Relaxed surfaces of IrPt (R-3m)

Miller indices refer to the conventional cell with roughly a = 2.8 Å, c = 27.3 Å. A slab's termination, or an adsorbate's site, needn't be the most stable one. Unless it was free, the lattice is the bulk crystal's, which may come from another functional.

A (0001) slab (2 Ir and 2 Pt atoms), relaxed in r2SCAN:
4
Lattice="2.7517 0 0 -1.3758 2.383 0 0 0 20.9748" pbc="T T F"
Pt 0 0 7.163
Ir 0 1.589 9.44
Ir 1.376 0.794 11.535
Pt 0 0 13.811

A (0001) slab with OH added as an adsorbate (1 H, 14 Ir, 1 O and 14 Pt atoms), relaxed in r2SCAN with the first 14 atoms held:
30
Lattice="-1.3758 7.1491 0 -6.8792 2.383 0 0 0 20.9748" pbc="T T F"
Pt 0 0 5.913
Pt -4.128 2.383 5.913
Pt -1.376 2.383 5.913
Pt -5.503 4.766 5.913
Pt -2.752 4.766 5.913
Pt -6.879 7.149 5.913
Pt -4.128 7.149 5.913
Ir -2.752 1.589 8.19
Ir -6.879 3.972 8.19
Ir -4.128 3.972 8.19
Ir -1.376 3.972 8.19
Ir -5.503 6.355 8.19
Ir -2.752 6.355 8.19
Ir -6.879 8.738 8.19
Ir -1.385 0.794 10.288
Ir -5.502 3.175 10.27
Ir -2.754 3.178 10.274
Ir -6.877 5.559 10.274
Ir -4.122 5.578 10.298
Ir -1.377 5.561 10.274
Ir -5.49 7.933 10.296
Pt -6.876 2.382 12.545
Pt -4.143 2.387 12.546
Pt -1.372 2.389 12.546
Pt -5.512 4.749 12.544
Pt -2.753 4.746 12.548
Pt -6.902 7.148 12.543
Pt -4.137 7.142 12.603
O -4.213 7.114 14.594
H -3.396 7.511 14.919

A (0001) slab with OH added as an adsorbate (1 H, 14 Ir, 1 O and 14 Pt atoms), relaxed in r2SCAN with the first 14 atoms held:
30
Lattice="-1.3758 7.1491 0 -6.8792 2.383 0 0 0 20.9748" pbc="T T F"
Pt 0 0 5.913
Pt -4.128 2.383 5.913
Pt -1.376 2.383 5.913
Pt -5.503 4.766 5.913
Pt -2.752 4.766 5.913
Pt -6.879 7.149 5.913
Pt -4.128 7.149 5.913
Ir -2.752 1.589 8.19
Ir -6.879 3.972 8.19
Ir -4.128 3.972 8.19
Ir -1.376 3.972 8.19
Ir -5.503 6.355 8.19
Ir -2.752 6.355 8.19
Ir -6.879 8.738 8.19
Ir -1.379 0.789 10.267
Ir -5.5 3.175 10.273
Ir -2.712 3.156 10.316
Ir -6.879 5.567 10.276
Ir -4.119 5.556 10.267
Ir -1.372 5.603 10.317
Ir -5.508 7.946 10.275
Pt -5.482 4.776 12.509
Pt -4.176 7.126 12.524
Pt -4.16 2.377 12.552
Pt -1.419 2.36 12.584
Pt -2.769 4.748 12.556
Pt -6.896 7.132 12.555
Pt -1.41 7.125 12.587
O -0.707 1.179 14.304
H -6.825 3.997 14.713

A (0001) slab with O2H added as an adsorbate (1 H, 14 Ir, 2 O and 14 Pt atoms), relaxed in r2SCAN with the first 14 atoms held:
31
Lattice="-1.3758 7.1491 0 -6.8792 2.383 0 0 0 20.9748" pbc="T T F"
Pt 0 0 5.913
Pt -4.128 2.383 5.913
Pt -1.376 2.383 5.913
Pt -5.503 4.766 5.913
Pt -2.752 4.766 5.913
Pt -6.879 7.149 5.913
Pt -4.128 7.149 5.913
Ir -2.752 1.589 8.19
Ir -6.879 3.972 8.19
Ir -4.128 3.972 8.19
Ir -1.376 3.972 8.19
Ir -5.503 6.355 8.19
Ir -2.752 6.355 8.19
Ir -6.879 8.738 8.19
Ir -1.362 0.784 10.297
Ir -5.506 3.176 10.278
Ir -2.755 3.182 10.266
Ir -6.877 5.562 10.275
Ir -4.134 5.56 10.285
Ir -1.369 5.579 10.296
Ir -5.501 7.943 10.274
Pt -4.102 2.384 12.534
Pt -1.389 2.406 12.53
Pt -6.875 7.15 12.548
Pt -6.871 2.412 12.607
Pt -5.487 4.771 12.567
Pt -2.743 4.774 12.553
Pt -4.136 7.159 12.553
O -6.681 2.604 14.611
O -6.05 3.859 14.913
H -6.817 4.418 15.127
